Relaxed crystal structures

TiAl (C2/m), relaxed in PBEsol:
{"group": "C2/m", "cell": {"a": 50.624, "b": 2.816, "c": 4.89, "beta": 94.28}, "sites": [["Ti", "2a", 0, 0, 0], ["Ti", "4i", 0.0455, 0, 0.709], ["Ti", "4i", 0.091, 0, 0.4175], ["Ti", "4i", 0.1363, 0, 0.1266], ["Ti", "4i", 0.1822, 0, 0.8421], ["Ti", "4i", 0.2273, 0, 0.5371], ["Al", "2d", 0, 0.5, 0.5], ["Al", "4i", 0.0455, 0.5, 0.2087], ["Al", "4i", 0.0909, 0.5, 0.9178], ["Al", "4i", 0.1365, 0.5, 0.6282], ["Al", "4i", 0.1814, 0.5, 0.3361], ["Al", "4i", 0.2271, 0.5, 1.0466]]}

TiAl (C2/m), relaxed in r2SCAN:
{"group": "C2/m", "cell": {"a": 32.309, "b": 2.841, "c": 4.914, "beta": 91.27}, "sites": [["Ti", "2a", 0, 0, 0], ["Ti", "4i", 0.0714, 0, 0.689], ["Ti", "4i", 0.1435, 0, 0.3779], ["Ti", "4i", 0.2143, 0, 0.0469], ["Al", "2d", 0, 0.5, 0.5], ["Al", "4i", 0.0717, 0.5, 0.1903], ["Al", "4i", 0.1423, 0.5, 0.8724], ["Al", "4i", 0.2143, 0.5, 0.5572]]}

MnAl (C2/m), relaxed in r2SCAN:
{"group": "C2/m", "cell": {"a": 31.102, "b": 2.796, "c": 4.544, "beta": 97.06}, "sites": [["Mn", "2a", 0, 0, 0], ["Mn", "4i", 0.0711, 0, 0.6841], ["Mn", "4i", 0.1426, 0, 0.369], ["Mn", "4i", 0.2137, 0, 0.0452], ["Al", "2d", 0, 0.5, 0.5], ["Al", "4i", 0.0713, 0.5, 0.1852], ["Al", "4i", 0.1418, 0.5, 0.8661], ["Al", "4i", 0.213, 0.5, 0.548]]}

TiAl (C2/m), relaxed in r2SCAN:
{"group": "C2/m", "cell": {"a": 23.397, "b": 2.863, "c": 4.89, "beta": 100.17}, "sites": [["Ti", "2a", 0, 0, 0], ["Ti", "4i", 0.1009, 0, 0.7645], ["Ti", "4i", 0.1999, 0, 0.5068], ["Al", "2d", 0, 0.5, 0.5], ["Al", "4i", 0.0992, 0.5, 0.2574], ["Al", "4i", 0.2, 0.5, 0.0168]]}

TiAl (C2/m), relaxed in r2SCAN:
{"group": "C2/m", "cell": {"a": 27.754, "b": 2.856, "c": 4.895, "beta": 95.08}, "sites": [["Ti", "4i", 0.0417, 0, 0.184], ["Ti", "4i", 0.1257, 0, 0.5473], ["Ti", "4i", 0.2082, 0, 0.9299], ["Al", "4i", 0.0417, 0.5, 0.6835], ["Al", "4i", 0.1243, 0.5, 0.0517], ["Al", "4i", 0.2084, 0.5, 0.42]]}

TiAl (Pmma), relaxed in r2SCAN:
{"group": "Pmma", "cell": {"a": 13.822, "b": 2.823, "c": 4.96}, "sites": [["Ti", "4i", 0.0822, 0, 0.1592], ["Ti", "2e", 0.25, 0, 0.4669], ["Al", "4j", 0.0852, 0.5, 0.6574], ["Al", "2f", 0.25, 0.5, 0.9716]]}

TiAl (R-3m), relaxed in r2SCAN:
{"group": "R-3m", "cell": {"a": 5.141, "c": 42.186}, "sites": [["Ti", "6c", 0, 0, 0.4686], ["Ti", "6c", 0, 0, 0.4136], ["Ti", "6c", 0, 0, 0.3453], ["Ti", "6c", 0, 0, 0.2249], ["Ti", "6c", 0, 0, 0.108], ["Al", "3a", 0, 0, 0], ["Al", "9d", 0.5, 0, 0.5], ["Al", "18h", 0.4976, 0.5024, 0.384]]}
